Relaxed structures from a DFT study of a free-standing 0.71 nm thick (100) film of CoAl (Pm-3m); 5 atomic layers, both faces Al-terminated

They can include metastable forms, forms that only their symmetry keeps from distorting, and reference structures, such as a clean host or a free molecule. Many lattices were held, and may come from another functional.

A film (3 Al and 2 Co atoms), relaxed in PBEsol:
5
Lattice="2.8232 0 0 0 2.8232 0 0 0 20.6" pbc="T T F"
Al 1.412 1.412 7.477
Co 0 0 8.8
Al 1.412 1.412 10.3
Co 0 0 11.8
Al 1.412 1.412 13.123

A film (3 Al and 2 Co atoms, net moment 0.9 μB), relaxed in PBEsol:
5
Lattice="2.8232 0 0 0 2.8232 0 0 0 20.6" pbc="T T F"
Al 1.412 1.412 7.508
Co 0 0 8.808
Al 1.412 1.412 10.3
Co 0 0 11.792
Al 1.412 1.412 13.092
